Relaxed structures from a DFT study of interstitial O near the interface of amorphous HfO2 on amorphous In3GaZn2O8

They can include metastable forms and reference structures, such as a clean host or a free molecule. Learned potentials proposed many of the starting structures, and made any amorphous part.

A periodic cell (Ga20Hf80In60O321Zn40, charge -1, net moment 1 μB), relaxed in HSE06:
521
Lattice="11 11 0 -11 11 0 0 0 26.6804" pbc="T T T"
In 1.734 9.256 0.268
O 4.377 16.785 0.304
In 1.744 20.241 0.261
O 4.386 5.809 0.353
O -5.982 11.052 0.549
O 5.079 11.051 0.54
O -7.488 8.295 0.71
O 3.497 8.306 0.726
Ga 0.843 4.09 0.759
Ga 0.841 15.086 0.753
In -1.355 1.851 0.95
O -0.466 5.417 0.949
In -1.339 12.823 0.943
O -0.48 16.403 0.934
O 0.429 7.805 1.141
Zn -5.954 12.893 1.126
Zn 5.09 12.912 1.114
O 0.448 18.777 1.111
O -3.95 5.333 1.413
Zn -4.078 7.431 1.395
Zn 6.927 7.407 1.429
O -3.576 9.675 1.433
O -3.934 16.329 1.429
O 7.444 9.702 1.479
O -2.126 7.377 1.568
O -2.117 18.38 1.583
In -1.385 9.416 1.786
In -1.381 20.425 1.795
O 0.612 2.601 1.92
O 0.707 10.238 1.898
In -9.097 11.946 1.924
In 1.922 11.958 1.923
O 0.616 13.6 1.916
O 0.703 21.212 1.894
O 1.96 5.082 1.971
In -6.143 9.536 1.963
In 4.871 9.537 1.962
O 1.964 16.076 1.957
In 3.67 6.551 2.119
In 3.68 17.539 2.079
Zn -3.789 11.427 2.243
Zn 7.227 11.437 2.317
In -2.094 5.295 2.353
Ga 0.741 6.468 2.414
O 3.577 13.166 2.439
Zn -5.07 15.144 2.382
Zn 5.962 15.159 2.428
In -2.083 16.279 2.366
Ga 0.754 17.463 2.406
O -1.771 11.422 2.475
O 9.248 11.44 2.488
O -7.448 13.16 2.454
O -4.542 13.297 2.5
O 6.463 13.309 2.518
O -5.603 7.641 2.74
O -1.818 3.233 2.772
O 5.396 7.645 2.765
O -1.814 14.216 2.781
O -7.891 10.416 2.928
O 3.121 10.421 2.921
Zn 3.032 3.837 3.274
O 2.125 7.373 3.281
Zn 3.037 14.838 3.264
O 2.142 18.37 3.26
O 4.624 5.046 3.432
O 4.62 16.055 3.427
O -5.227 10.725 3.541
O 5.77 10.726 3.557
O -0.504 5.996 3.67
In 1.525 9.27 3.684
O -0.488 16.992 3.665
In 1.526 20.255 3.69
O -0.752 9.116 3.881
Zn -6.799 11.848 3.856
Zn 4.205 11.856 3.856
O -0.747 20.115 3.888
In 0.008 3.356 4.004
Zn -3.24 13.443 3.962
Zn 7.784 13.461 3.978
In 0.01 14.352 4.009
O -3.11 5.638 4.239
O 0.652 1.29 4.322
O 0.651 12.288 4.321
O -3.087 16.643 4.252
In -1.072 11.131 4.519
In 9.933 11.131 4.53
In -5.241 6.591 4.652
In 5.768 6.582 4.66
In -1.778 7.407 4.664
O 1.857 15.006 4.748
In -1.77 18.403 4.667
O 1.849 4.007 4.756
O -3.736 8.111 4.864
O 7.271 8.108 4.874
O -3.002 11.688 4.946
O 7.999 11.69 4.945
In 6.615 9.943 5.325
In -4.383 9.951 5.314
O -7.545 12.314 5.516
O 3.451 12.311 5.517
O -1.208 3.675 5.636
O -1.19 14.684 5.647
O 3.82 6.907 5.67
O -9.175 9.294 5.739
O 1.824 9.308 5.736
O -3.933 14.101 5.682
O 7.057 14.104 5.687
O 3.819 17.908 5.672
Ga -2.919 4.664 5.851
Ga -2.904 15.657 5.856
In 2.592 5.266 6.224
In 2.593 16.264 6.221
O -4.693 5.524 6.346
O -6.279 9.708 6.314
O 4.72 9.707 6.32
In -9.487 12.102 6.262
In 1.509 12.093 6.263
O -4.685 16.518 6.351
Ga -7.668 8.469 6.51
Ga 3.328 8.469 6.503
O -0.376 11.014 6.53
O 10.631 11.011 6.535
O -1.12 7.912 6.551
O -1.112 18.905 6.555
Ga -6.757 11.399 6.921
Ga 4.24 11.399 6.923
Zn -5.496 14.597 6.87
Zn 5.498 14.598 6.877
Zn 0.297 9.156 6.974
In -3.39 12.426 6.951
In 7.604 12.427 6.953
Zn 0.302 20.152 6.98
O -3.585 10.362 7.2
O 7.418 10.363 7.205
O -5.448 12.572 7.399
O 5.548 12.572 7.403
O 3.831 4.261 7.489
O -2.197 5.297 7.45
O 1.004 5.494 7.482
O 3.826 15.264 7.496
O -2.196 16.292 7.464
O 1.011 16.495 7.486
In -0.441 3.954 7.663
In -0.432 14.954 7.672
O 0.833 2.232 7.919
Ga -1.873 7.03 7.935
O -8.282 11.264 7.912
O 2.718 11.265 7.919
O 0.836 13.227 7.925
Ga -1.866 18.027 7.942
O -1.937 2.296 8.067
O -1.934 13.298 8.069
Zn -4.662 6.048 8.169
O 2.789 8.097 8.229
Zn -4.645 17.043 8.173
O 2.797 19.097 8.237
In -0.718 11.562 8.57
In 10.282 11.559 8.571
O -3.485 7.543 8.73
O 7.524 7.544 8.736
O -4.675 15.071 8.807
O 6.32 15.076 8.808
O 0.456 9.75 8.861
O 0.459 20.746 8.867
Zn 1.456 6.705 8.974
Zn 1.461 17.704 8.98
In -3.986 9.649 9.082
In 7.017 9.648 9.088
O -0.615 7.003 9.283
O -0.606 18.001 9.29
Zn -5.586 12.315 9.418
Zn 5.411 12.312 9.423
Zn -8.891 12.914 9.363
Zn 2.113 12.908 9.369
In 4.295 4.448 9.538
In -8.398 9.764 9.527
In 2.596 9.76 9.527
In 4.29 15.449 9.546
O -5.991 10.382 9.567
O 5.011 10.381 9.57
In -2.995 3.343 9.747
O -1.984 10.027 9.728
O 9.019 10.026 9.735
O -3.718 12.245 9.727
O 7.28 12.243 9.727
In -2.989 14.345 9.749
O -0.988 4.216 9.784
O -5.753 6.406 9.83
O 5.256 6.401 9.83
O -0.976 15.214 9.794
O -7.031 13.44 9.882
O 3.969 13.439 9.893
O 2.646 5.631 10.232
Ga -0.524 8.783 10.249
O 2.642 16.631 10.248
Ga -0.517 19.782 10.258
O -0.595 1.181 10.519
O -0.595 12.181 10.522
O 1.303 8.014 10.691
O -8.703 11.425 10.738
O 2.298 11.422 10.748
O 1.309 19.013 10.708
Ga -1.228 5.883 10.768
Ga -1.218 16.883 10.776
In -4.018 7.037 10.981
In 6.984 7.036 10.992
In 3.758 7.147 11.139
In 3.752 18.154 11.146
O 1.625 2.937 11.169
O -3.017 5.248 11.163
O -4.366 9.058 11.155
O 6.633 9.055 11.16
O 1.63 13.937 11.188
O -3.009 16.249 11.162
O -1.867 7.64 11.319
In -2.495 11.564 11.255
In 8.506 11.567 11.257
O -1.86 18.64 11.324
O -7.437 9.127 11.515
O 3.561 9.119 11.504
Ga -5.849 10.112 11.537
Ga 5.145 10.105 11.54
In -0.411 3.009 11.589
In -0.408 14.006 11.594
O -2.506 2.69 11.764
Zn -10.26 11.362 11.847
Zn 0.735 11.36 11.848
O -2.501 13.689 11.769
In -7.456 12.898 11.92
In 3.541 12.896 11.932
O 4.028 4.045 12.103
In 2.013 4.752 12.088
O -0.146 5.213 12.145
O -0.228 9.664 12.064
O 4.026 15.047 12.111
In 2.014 15.755 12.108
O -0.225 20.665 12.075
O -5.592 11.87 12.214
O 5.404 11.862 12.222
O -0.142 16.212 12.163
O -5.603 6.731 12.549
O 5.389 6.734 12.549
In 1.295 8.296 12.759
In 1.289 19.298 12.779
Zn -2.982 4.189 12.907
Zn -2.975 15.193 12.905
O -2.947 10.693 13.037
O 8.043 10.688 13.035
O 2.578 6.559 13.13
In -1.898 8.776 13.079
O 2.584 17.574 13.149
In -1.909 19.78 13.078
O -0.207 1.486 13.153
O -0.194 12.486 13.162
Ga 4.948 5.08 13.273
Ga 4.956 16.079 13.275
O -8.408 11.985 13.549
O 2.607 11.996 13.58
O -5.81 9.845 13.655
O 5.175 9.839 13.671
O -0.321 7.464 13.836
O -4.625 15.09 13.8
O 6.364 15.064 13.802
O -0.331 18.469 13.85
O 1.196 3.889 13.912
O 1.204 14.902 13.946
Zn -5.14 8.037 13.987
Zn 5.836 8.03 14.002
O 7.702 7.737 14.105
O -3.28 7.757 14.133
Hf -4.655 11.405 14.217
Hf 6.328 11.401 14.218
Hf -0.057 5.547 14.343
Zn -7.641 10.354 14.324
O -1.806 4.539 14.401
Zn 3.34 10.354 14.372
O -1.816 15.567 14.414
Hf -0.049 16.557 14.365
O 2.23 8.753 14.579
O 2.222 19.757 14.619
Hf 1.163 2.003 14.68
Zn -1.232 11.702 14.713
Zn 9.756 11.719 14.705
Hf 1.166 13.003 14.696
O 4.303 5.299 15.004
O 4.298 16.294 15.006
O -5.797 12.927 15.088
O 5.186 12.914 15.104
Hf 3.077 6.993 15.319
Hf 3.112 18 15.335
O -10.537 10.93 15.383
O 0.466 10.927 15.402
O -2.947 11.441 15.411
O 8.04 11.451 15.402
Zn -2.719 17.731 15.583
O -0.574 2.421 15.674
Zn -2.707 6.802 15.651
O -6.129 7.976 15.668
O 4.849 7.964 15.695
O -0.579 13.421 15.675
O 1.459 5.848 15.774
Hf -5.189 14.903 15.776
Hf 5.8 14.896 15.778
O 1.468 16.897 15.797
O -1.012 5.954 16.222
O 5.816 10.746 16.182
O -5.175 10.757 16.166
O -8.545 13.375 16.203
O 2.438 13.363 16.239
O -1.006 16.948 16.239
O -7.91 10.718 16.276
O 3.069 10.691 16.339
Hf -1.761 3.867 16.435
O -4.064 5.459 16.356
O -3.53 13.807 16.398
O 7.461 13.814 16.397
Hf -1.76 14.855 16.44
O -4.047 16.45 16.391
Hf -9.651 9.741 16.689
Hf 1.288 9.717 16.746
Hf -6.683 12.216 16.832
Hf 4.304 12.196 16.847
O 2.327 7.813 17.145
O -3.362 7.986 17.13
O 7.63 7.954 17.068
Hf -5.212 8.944 17.208
Hf 5.793 8.927 17.205
O 2.425 18.827 17.219
Hf -3.232 11.911 17.335
Hf 7.774 11.936 17.328
O -6.355 14.401 17.332
O 4.631 14.383 17.349
O -0.28 8.293 17.444
O -0.231 19.292 17.387
O 0.118 4.125 17.582
Hf 0.616 6.437 17.597
O 0.138 15.122 17.588
Hf 0.637 17.42 17.621
O -1.547 10.681 17.735
O 9.459 10.708 17.679
Hf 1.998 3.331 17.879
Hf 2.012 14.319 17.92
O -2.379 4.679 18.209
O -2.345 15.684 18.216
O -1.774 2.106 18.25
Hf -3.982 6.008 18.34
O -5.09 12.283 18.299
O 5.923 12.267 18.326
O -1.777 13.115 18.258
O -5.747 7.382 18.399
O 5.331 7.378 18.449
Hf -3.907 17.021 18.358
Hf -1.969 19.828 18.357
O -6.547 9.906 18.518
O 7.213 10.042 18.526
O -3.859 10.055 18.534
O -9.74 10.686 18.476
O 1.204 10.662 18.53
Hf -2.027 8.829 18.552
O 4.511 9.874 18.572
O 2.213 5.168 18.689
O -7.661 12.908 18.663
O 3.332 12.861 18.683
O 2.174 16.193 18.702
O 0.883 2.151 19.108
Hf -0.535 0.607 19.234
O 0.874 13.174 19.158
Hf -0.598 11.642 19.27
O -4.986 15.778 19.322
O 5.933 15.799 19.338
Hf -0.947 3.734 19.439
Hf -7.373 8.168 19.417
Hf -5.775 13.989 19.434
Hf -0.928 14.736 19.443
O -0.235 5.896 19.491
O -2.814 7.138 19.506
Hf 5.214 13.986 19.453
O -0.3 16.906 19.507
O -2.652 18.206 19.502
Hf 3.769 8.142 19.567
O 1.529 18.759 19.767
O 1.729 7.712 19.862
Hf 5.906 10.735 20.033
O -0.991 20.507 20.014
Hf -5.149 10.719 20.056
Hf -8.532 11.718 20.088
Hf 2.458 11.671 20.109
O -0.769 8.428 20.175
O -1.908 10.148 20.326
O -4.169 13.383 20.466
O 6.835 13.473 20.492
Hf 1.626 5.756 20.639
Hf 1.551 16.814 20.638
O -1.184 2.002 20.706
O -2.23 4.608 20.742
O 3.778 6.468 20.687
O -6.527 12.06 20.707
O 4.519 12.062 20.729
O -1.191 13.037 20.74
O -2.285 15.546 20.737
O 3.635 17.549 20.65
O -8.302 9.773 20.764
O -5.985 8.998 20.863
O 2.785 9.776 20.851
O 0.533 3.993 21.018
O 5.128 9.023 20.962
O 0.574 11.133 20.983
O -10.391 11.233 21.006
Hf -1.603 6.504 21.082
O 0.5 15.035 21.054
O -6.627 14.681 21.194
O 4.281 14.697 21.158
Hf -1.681 17.38 21.154
Hf 0.713 20.112 21.198
Hf 0.816 9.024 21.302
O 7.325 10.669 21.39
O -4.071 10.699 21.687
O 2.284 12.904 21.731
O -8.698 12.953 21.731
Hf -3.472 3.549 21.947
Hf -3.502 14.444 21.94
O 0.132 18.018 21.881
O 0.252 6.879 21.98
Hf 0.314 2.194 22.079
O -2.945 7.673 22.055
Hf 0.312 13.185 22.099
O -2.954 18.645 22.095
Hf 4.423 16.515 22.228
Hf 4.47 5.472 22.302
O -4.559 5.245 22.373
O -4.51 16.191 22.417
Hf -2.71 9.608 22.507
O 2.277 16.662 22.54
O 2.356 5.587 22.551
Hf -7.09 9.173 22.599
Hf 3.975 9.172 22.68
Hf 8.236 9.554 22.664
Hf -6.837 13.146 22.669
Hf 4.172 13.175 22.653
O -0.662 9.381 22.831
O 1.981 19.586 22.83
O -0.754 20.425 22.808
O 2.076 8.514 22.892
O -2.077 5.452 23.081
O -6.805 11.061 23.135
O -2.057 16.448 23.091
O 4.249 11.079 23.15
O -4.776 13.355 23.242
O 6.217 13.394 23.233
O -2.086 2.676 23.259
O -6.198 7.408 23.267
O 4.891 7.394 23.31
O -2.076 13.658 23.251
O 4.062 15.074 23.635
O 0.611 0.707 23.727
O 0.617 11.706 23.722
O -6.898 15.017 23.691
O 0.439 3.284 23.824
Hf -3.659 6.645 23.771
Hf 1.396 6.805 23.821
O 0.444 14.281 23.823
Hf -3.693 17.608 23.808
Hf 1.37 17.886 23.824
O -3.563 8.689 24.215
O -2.323 10.951 24.177
O 8.646 10.953 24.24
O 7.339 8.675 24.28
Hf -1.276 4.267 24.545
Hf -1.27 15.25 24.548
Hf -3.427 12.698 24.641
Hf 7.557 12.744 24.648
O -7.779 12.833 24.591
O 3.23 12.864 24.572
Hf -0.46 10.249 24.682
Hf -0.464 21.281 24.696
O -7.238 9.22 24.851
O 3.825 9.239 24.876
O 6.17 11.23 24.944
O -0.026 16.93 24.938
O -5.187 5.848 24.969
O 5.803 5.816 25.017
O 0.002 5.899 24.969
O 2.89 6.287 25.048
O -4.842 11.208 24.959
O 2.833 17.319 25.043
O 0.606 19.532 25.243
Hf 1.179 1.936 25.257
O 0.631 8.503 25.253
Hf -6.857 11.13 25.281
Hf 4.166 11.168 25.287
Hf 1.185 12.921 25.26
O -2.948 3.537 25.475
O -2.529 6.264 25.485
O -2.943 14.508 25.462
O -2.549 17.246 25.498
Hf 3.873 4.361 25.639
Hf -6.477 7.403 25.559
Hf 4.543 7.406 25.611
Hf 3.859 15.346 25.599
Hf -3.65 9.885 26.013
Hf 7.329 9.935 26.083
O -0.139 0.61 26.197
O -0.394 3.161 26.215
O -1.647 9.18 26.222
O -0.112 11.589 26.194
O -0.39 14.143 26.209
O -1.674 20.181 26.231
O 2.183 3.528 26.297
Zn -4.221 4.734 26.282
O 2.178 14.529 26.287
Zn -4.191 15.696 26.305
Hf -0.925 7.13 26.369
O 5.285 14.206 26.398
Hf -0.944 18.132 26.374
O -4.905 8.311 26.484
O -8.619 11.293 26.512
O 2.412 11.312 26.515
O -5.711 14.242 26.482
O 6.088 8.329 26.567
O -2.999 11.961 26.595
O 7.976 11.996 26.618
